Relaxed structures from a DFT study of an O vacancy near the interface of nitrided SiO2 on the polar faces of 4H-SiC

They can include metastable forms and reference structures, such as a clean host or a free molecule. Learned potentials proposed many of the starting structures, and made any amorphous part.

A periodic cell (C166H6N26O123Si244, charge -1, net moment 1 μB), relaxed in HSE06:
565
Lattice="10.6704 11.089 0 -11.524 11.089 0 -0.4669 -0.38 26.8402" pbc="T T T"
C -3.528 11.793 0.562
C 7.564 11.792 0.566
C 3.314 7.293 0.725
C 0.213 7.942 0.699
C -9.494 13.146 0.734
C 1.615 13.146 0.736
C 2.87 18.378 0.715
C -0.203 19.035 0.712
C -0.969 2.937 0.828
C -4.755 6.517 0.774
C -1.381 14.027 0.818
C -5.2 17.649 0.808
C 1.218 5.058 0.888
N -2.717 8.788 0.914
N 8.378 8.798 0.908
N -5.686 9.57 0.897
N 5.415 9.559 0.905
N -0.543 10.967 0.923
N 10.548 10.97 0.927
N -6.511 12.474 0.948
C 0.791 16.148 0.893
N -1.845 5.824 1.035
N 2.461 10.244 0.968
N -8.64 10.252 0.972
N 4.588 12.462 0.957
N -4.413 14.707 0.977
N 6.672 14.698 1.003
N -7.329 15.382 0.98
N 3.773 15.372 1.005
N -2.27 16.91 1.022
Si 5.088 7.796 1.305
Si -6.065 7.858 1.311
Si -1.042 9.286 1.317
Si -3.988 10.013 1.278
Si 7.105 9.996 1.274
Si -1.785 12.225 1.326
Si 9.305 12.218 1.333
Si -1.486 20.369 1.315
Si 0.769 3.333 1.445
Si 2.961 5.519 1.435
Si -3.045 7.078 1.426
Si 2.014 8.541 1.352
Si 4.158 10.738 1.393
Si -6.952 10.769 1.388
Si -9.945 11.412 1.387
Si 1.164 11.406 1.383
Si -4.835 13.018 1.365
Si 6.26 12.988 1.377
Si -7.752 13.7 1.376
Si 3.343 13.672 1.391
Si 0.346 14.42 1.447
Si -2.747 15.234 1.441
Si -5.653 15.966 1.358
Si -3.554 18.145 1.356
Si 1.571 19.641 1.359
Si -2.319 4.136 1.459
Si -0.152 6.248 1.489
Si 5.419 15.866 1.463
Si 2.522 16.605 1.452
Si -0.6 17.339 1.492
C -6.099 7.777 3.221
C 4.98 7.797 3.244
C 1.994 8.5 3.249
C -0.968 9.24 3.228
C -3.964 10.033 3.204
C 7.134 10.031 3.206
C -1.835 12.224 3.229
C 9.26 12.222 3.235
C -1.39 20.329 3.228
C 0.75 3.335 3.311
C -2.263 4.089 3.323
C 2.887 5.567 3.308
C -0.116 6.289 3.338
C -3.116 7.059 3.299
C -6.95 10.738 3.271
C 4.144 10.736 3.278
C -9.941 11.469 3.272
C 1.156 11.468 3.27
C 6.288 12.946 3.266
C -4.808 12.951 3.255
C -7.808 13.685 3.272
C 3.291 13.682 3.283
C 0.325 14.423 3.312
C -2.687 15.179 3.311
C -5.667 15.918 3.285
C 5.433 15.92 3.326
C 2.46 16.655 3.317
C -0.542 17.378 3.34
C -3.527 18.154 3.281
C 1.574 19.588 3.252
Si 0.303 1.606 3.898
Si 2.462 3.836 3.92
Si -0.545 4.562 3.936
Si -3.537 5.331 3.938
Si 4.599 6.071 3.902
Si 1.6 6.788 3.919
Si -1.403 7.54 3.918
Si -4.394 8.303 3.875
Si 6.7 8.288 3.863
Si -7.383 9.011 3.88
Si 3.714 9.006 3.888
Si 0.727 9.738 3.886
Si -2.255 10.49 3.856
Si 8.84 10.482 3.857
Si -5.243 11.24 3.888
Si 5.854 11.225 3.894
Si -8.232 11.967 3.902
Si 2.866 11.958 3.908
Si -0.123 12.695 3.897
Si 7.984 13.441 3.905
Si -3.114 13.45 3.895
Si -6.09 14.201 3.892
Si 5.004 14.178 3.915
Si 2.03 14.919 3.928
Si -0.978 15.653 3.932
Si -3.974 16.432 3.908
Si 4.16 17.155 3.922
Si 1.165 17.878 3.922
Si -1.842 18.627 3.912
Si 0.297 20.828 3.887
C 0.302 1.609 5.79
C 2.45 3.837 5.806
C -0.546 4.571 5.814
C -3.537 5.327 5.817
C 4.583 6.064 5.8
C 1.59 6.794 5.81
C -1.407 7.539 5.804
C -4.4 8.285 5.782
C 6.699 8.285 5.781
C -7.383 9.007 5.785
C 3.707 9.011 5.797
C 0.728 9.738 5.784
C -2.259 10.482 5.763
C 8.839 10.481 5.766
C -5.245 11.23 5.79
C 5.851 11.228 5.796
C -8.231 11.966 5.797
C 2.865 11.966 5.802
C -0.124 12.698 5.788
C -3.109 13.442 5.79
C 7.988 13.441 5.797
C -6.089 14.185 5.791
C 5.008 14.184 5.803
C 2.023 14.926 5.81
C -0.972 15.66 5.812
C -3.965 16.417 5.802
C 4.157 17.155 5.807
C 1.164 17.882 5.811
C -1.831 18.629 5.804
C 0.304 20.827 5.784
Si 0.741 3.337 6.411
Si -2.261 4.085 6.411
Si 2.883 5.566 6.415
Si -0.123 6.306 6.414
Si -3.116 7.053 6.423
Si -6.1 7.787 6.423
Si 4.997 7.785 6.416
Si 2.01 8.516 6.43
Si -0.977 9.261 6.415
Si -3.966 10.003 6.408
Si 7.131 9.996 6.409
Si -6.953 10.733 6.414
Si 4.142 10.73 6.421
Si -9.939 11.461 6.401
Si 1.156 11.46 6.402
Si -1.833 12.202 6.395
Si 9.266 12.198 6.398
Si 6.283 12.948 6.422
Si -4.816 12.954 6.413
Si -7.79 13.694 6.409
Si 3.303 13.691 6.417
Si 0.31 14.426 6.412
Si -2.692 15.178 6.402
Si -5.669 15.916 6.415
Si 5.428 15.914 6.427
Si 2.451 16.654 6.42
Si -0.554 17.396 6.412
Si -3.543 18.14 6.414
Si 1.583 19.604 6.426
Si -1.404 20.347 6.414
C -1.406 1.105 8.278
C 0.739 3.339 8.295
C -2.268 4.091 8.284
C -5.247 4.823 8.316
C 2.88 5.565 8.297
C -0.132 6.311 8.292
C -3.114 7.047 8.317
C -6.102 7.779 8.315
C 4.994 7.779 8.313
C -9.089 8.513 8.325
C 2.005 8.513 8.329
C -0.977 9.262 8.31
C -3.968 9.997 8.304
C 7.129 9.996 8.306
C -6.956 10.729 8.313
C 4.141 10.73 8.319
C -9.938 11.455 8.282
C 1.159 11.455 8.284
C -1.833 12.195 8.275
C -4.816 12.954 8.307
C 6.281 12.953 8.313
C -7.788 13.695 8.291
C 3.309 13.694 8.296
C 0.312 14.427 8.295
C -2.696 15.18 8.279
C -5.674 15.913 8.31
C 2.454 16.653 8.299
C -0.558 17.399 8.291
C -3.541 18.135 8.314
C -1.403 20.351 8.31
Si -1.002 2.839 8.864
Si -3.964 3.594 8.936
Si 1.167 5.099 8.888
Si -1.827 5.806 8.932
Si -4.823 6.548 8.944
Si -2.683 8.775 8.938
Si -5.675 9.497 8.944
Si 5.422 9.495 8.945
Si -11.638 10.985 8.933
Si -0.542 10.986 8.933
Si -3.536 11.721 8.93
Si 7.562 11.718 8.934
Si -6.524 12.458 8.934
Si 4.573 12.456 8.941
Si -9.485 13.169 8.884
Si 1.61 13.168 8.886
Si -1.431 13.929 8.861
Si -4.392 14.685 8.931
Si -7.376 15.419 8.944
Si 3.719 15.418 8.949
Si 0.738 16.187 8.888
Si -2.255 16.896 8.928
Si -5.25 17.637 8.94
Si -0.134 19.112 8.95
Si -3.11 19.862 8.937
Si -7.807 7.281 8.956
Si 3.291 7.281 8.955
Si 0.293 8.023 8.952
Si -8.666 10.237 8.952
Si 2.432 10.237 8.956
C -1.011 2.837 10.714
C -9.477 13.157 10.745
C 1.621 13.157 10.747
C -1.439 13.926 10.711
C 0.74 16.199 10.749
C -3.957 3.599 10.831
C 1.167 5.11 10.75
C -1.824 5.802 10.834
C -4.821 6.546 10.84
C -2.681 8.781 10.832
C -5.682 9.485 10.844
C 5.414 9.485 10.848
C -11.632 10.993 10.839
C -0.535 10.994 10.839
C -3.535 11.724 10.828
C 7.563 11.724 10.831
C -6.531 12.456 10.83
C 4.567 12.457 10.836
C -4.385 14.688 10.827
C -2.251 16.891 10.832
C -5.248 17.635 10.839
C -3.108 19.87 10.832
C -7.816 7.271 10.863
C 3.281 7.272 10.864
C 0.279 8.019 10.861
C -8.674 10.23 10.864
C 2.424 10.23 10.867
C -7.376 15.42 10.855
C 3.722 15.419 10.857
C -0.147 19.107 10.859
Si 0.734 3.336 11.138
Si 0.306 14.425 11.137
Si -1.387 1.145 11.432
Si -2.23 4.065 11.435
Si -3.105 7.05 11.432
Si -3.977 10.002 11.447
Si 7.12 10.001 11.45
Si -1.815 12.235 11.431
Si -4.824 12.965 11.432
Si 6.274 12.964 11.438
Si -2.658 15.155 11.431
Si -3.533 18.138 11.431
Si -5.231 4.824 11.476
Si 2.846 5.543 11.488
Si -0.12 6.278 11.486
Si -6.111 7.753 11.489
Si 4.986 7.752 11.491
Si -9.113 8.496 11.482
Si 1.985 8.496 11.484
Si -0.979 9.283 11.472
Si -6.957 10.727 11.454
Si 4.14 10.727 11.459
Si -9.934 11.485 11.497
Si 1.164 11.486 11.5
Si -7.818 13.692 11.455
Si 3.279 13.691 11.459
Si -5.658 15.913 11.473
Si 2.418 16.631 11.487
Si -0.548 17.366 11.484
Si -1.406 20.371 11.471
C 0.734 3.33 12.862
C 0.306 14.419 12.861
C -1.37 1.173 13.331
C -3.098 7.062 13.296
C -3.988 10.011 13.333
C 7.108 10.012 13.336
C -6.962 10.711 13.344
C -1.797 12.262 13.33
C -4.841 12.975 13.302
C 6.257 12.976 13.307
C -3.526 18.149 13.296
C -2.194 4.051 13.354
C -5.191 4.834 13.391
C 2.824 5.503 13.429
C -0.13 6.253 13.441
C -6.13 7.722 13.411
C 4.967 7.722 13.415
C -9.132 8.484 13.368
C 1.965 8.486 13.371
C -0.987 9.316 13.382
C 4.135 10.713 13.351
C -7.837 13.703 13.363
C 3.261 13.704 13.368
C -2.621 15.14 13.351
C -5.618 15.921 13.389
C 2.396 16.591 13.424
C -0.558 17.341 13.438
C -1.413 20.402 13.382
C -9.934 11.506 13.485
C 1.164 11.508 13.489
Si 0.358 1.842 13.884
Si -2.691 2.359 13.921
Si 2.21 3.737 13.877
Si -0.373 4.383 13.89
Si -3.432 5.335 13.918
Si -7.416 8.983 13.922
Si 3.681 8.983 13.926
Si -2.297 10.558 13.938
Si 8.802 10.556 13.937
Si -5.27 11.251 13.932
Si 5.827 11.253 13.939
Si -0.07 12.931 13.884
Si -3.119 13.448 13.917
Si 1.782 14.826 13.877
Si -0.801 15.472 13.888
Si -3.86 16.422 13.916
Si -6.547 5.962 14.05
Si -1.421 7.586 13.953
Si -4.398 8.267 13.961
Si 6.699 8.266 13.963
Si -8.192 11.979 13.989
Si 2.907 11.98 14
Si -6.103 14.218 13.982
Si 4.994 14.219 13.985
Si -1.849 18.672 13.953
Si 4.553 5.961 14.054
Si 1.564 6.734 14.08
Si -10.38 9.743 14.061
Si 0.716 9.746 14.063
Si 1.136 17.82 14.076
C 0.734 3.301 15.175
C 0.306 14.39 15.174
H -4.384 8.265 15.441
H 6.715 8.263 15.443
O -3.141 5.463 15.531
O -7.616 8.938 15.545
O 3.479 8.941 15.549
O -3.569 16.547 15.53
O -2.708 2.19 15.56
O -2.552 10.744 15.573
O 8.549 10.74 15.572
O -7.888 12.059 15.611
O 3.214 12.064 15.624
O -3.14 13.282 15.556
O 4.557 5.67 15.696
N -1.595 7.787 15.666
N -5.226 11.5 15.673
N 5.872 11.506 15.682
N -6.148 14.191 15.745
N 4.947 14.198 15.747
O 4.12 16.764 15.691
N -2.022 18.867 15.667
N 0.731 9.433 15.809
N 0.309 20.513 15.807
N 1.625 6.8 15.861
N 1.198 17.88 15.856
Si -3.609 11.848 16.181
Si 7.494 11.843 16.182
H 0.718 3.272 16.263
Si -8.97 8.431 16.278
Si 2.123 8.443 16.283
Si -6.472 12.551 16.27
Si 4.63 12.561 16.284
H 0.29 14.361 16.262
Si -2.113 6.332 16.427
Si -2.537 17.41 16.427
O -0.745 5.455 16.697
Si -0.622 8.786 16.693
Si -6.506 15.578 16.733
Si 4.586 15.587 16.729
O -1.167 16.534 16.691
Si -1.044 19.865 16.691
Si 0.602 6.267 17.176
Si 0.178 17.346 17.174
O -4.976 5.181 17.705
O -2.885 6.782 17.745
O 0.021 7.692 17.717
O -5.402 16.257 17.724
O -0.402 18.771 17.716
O -8.515 8.41 17.805
O 2.571 8.445 17.812
O -1.314 9.708 17.828
O 7.49 11.943 17.762
O -3.628 11.966 17.76
O -7.599 15.005 17.83
O 3.501 15.021 17.837
O -3.299 17.843 17.754
O -1.732 20.788 17.824
O -6.639 12.582 17.881
O 4.481 12.612 17.9
Si -4.223 6.348 18.525
Si -4.644 17.432 18.534
O 1.145 5.665 18.604
O 0.712 16.744 18.607
O -5.145 7.667 18.711
O 5.962 7.669 18.691
Si -7.549 13.646 18.724
O -0.134 11.755 18.829
Si 3.577 13.677 18.752
O 0.229 0.677 18.855
O -9.041 13.064 18.916
O 2.098 13.075 18.965
Si -1.08 10.491 19.218
Si 9.995 10.466 19.227
Si -8.652 8.855 19.335
O -5.061 10.332 19.31
O 5.996 10.333 19.297
O -9.077 10.413 19.327
Si 7.179 11.446 19.256
Si -3.909 11.478 19.263
Si 2.457 8.854 19.353
O 2.076 10.424 19.391
Si -9.832 11.829 19.552
Si 1.302 11.833 19.577
Si -5.577 8.843 19.74
Si 5.524 8.83 19.734
O 8.536 10.774 19.77
O -2.52 10.868 19.768
O -3.654 5.796 19.924
Si 0.668 6.38 20.025
O -7.171 8.805 19.965
O 3.936 8.752 19.978
O -4.086 16.922 19.955
Si 0.246 17.46 20.03
O -0.968 6.202 20.116
O 1.411 7.842 20.078
O -4.135 12.817 20.132
O 6.99 12.79 20.124
O -1.388 17.28 20.149
O 0.99 18.924 20.076
O -6.925 13.801 20.192
O 4.2 13.88 20.22
O -0.383 9.842 20.569
O -0.814 20.917 20.573
Si -2.294 5.485 20.745
O -2.165 3.855 20.828
Si -2.735 16.61 20.794
O -2.661 14.979 20.9
O 6.215 8.465 21.136
O -4.92 8.464 21.155
O -10.091 11.954 21.157
O 0.995 11.971 21.173
Si -3.174 2.679 21.322
O 1.17 5.676 21.396
Si -3.667 13.787 21.354
O 0.777 16.755 21.393
Si -6.459 13.617 21.721
Si 4.715 13.699 21.738
Si -10.88 10.691 21.834
Si 0.204 10.703 21.839
O -5.064 14.431 21.899
O 6.136 14.467 21.872
O -2.534 6.055 22.226
O 7.66 10.349 22.195
O -3.473 10.391 22.15
O -6.097 12.098 22.168
O 5.036 12.166 22.163
O -2.947 17.221 22.265
O -2.465 1.8 22.484
Si -4.477 9.19 22.51
Si 6.608 9.178 22.514
O -2.939 12.911 22.504
O -7.67 14.062 22.674
O -0.554 0.074 22.783
O -9.826 9.926 22.797
O 1.246 9.932 22.811
O -1.007 11.184 22.767
O 3.59 14.206 22.76
Si 1.251 5.753 23.005
Si -2.57 11.414 23.003
Si 8.554 11.399 23.019
Si 0.891 16.852 22.998
O 5.331 9.823 23.248
O -5.734 9.792 23.314
O -3.725 8.121 23.406
O 1.762 4.312 23.49
Si -3.36 6.567 23.494
O 2.28 6.884 23.501
O 7.246 8.083 23.461
Si 4.868 11.331 23.54
O 1.427 15.431 23.51
O 1.952 17.975 23.457
Si -6.228 11.3 23.573
Si -3.753 17.67 23.582
O -4.702 5.687 23.689
O -0.137 6.09 23.746
Si 4.978 5.783 23.833
O 3.303 11.318 23.849
O -0.479 17.196 23.765
O -7.784 11.266 23.923
O -4.952 16.647 23.908
Si 3.108 3.578 23.968
Si 2.774 14.74 24.038
Si -9.068 10.341 24.178
Si 2.056 10.356 24.16
O 4.597 7.224 24.512
O 4.177 4.596 24.633
O -2.918 11.085 24.564
O 8.198 11.105 24.584
O -6.5 7.318 24.695
Si -5.803 5.86 24.848
O -2.47 6.512 24.82
Si -8.097 7.504 24.806
Si 3.028 7.503 24.793
O 5.719 11.949 24.789
O -5.373 11.966 24.794
O 3.769 15.772 24.783
O -8.565 9.023 24.934
O 2.627 9.051 24.893
O -2.793 17.724 24.851
O -8.924 13.586 25.047
Si -0.982 6.033 25.124
O -10.031 11.196 25.141
O 1.115 11.218 25.144
O 2.237 13.621 25.073
Si -1.342 17.144 25.134
O -0.077 2.132 25.238
O -0.451 13.257 25.233
O -2.832 2.362 25.372
O -3.216 13.437 25.357
O -1.12 4.455 25.496
Si 7.176 11.949 25.536
Si -3.91 11.952 25.529
O -1.539 15.561 25.469
Si 1.399 1.626 25.704
Si 1.02 12.739 25.701
Si -1.768 14 25.844
Si -1.371 2.9 25.855
O -0.296 7.127 26.143
O 2.145 17.783 26.15
O -4.991 5.867 26.234
O 2.607 6.738 26.152
O -0.648 18.217 26.163
H 0.789 4.683 26.639
H 0.369 15.771 26.645
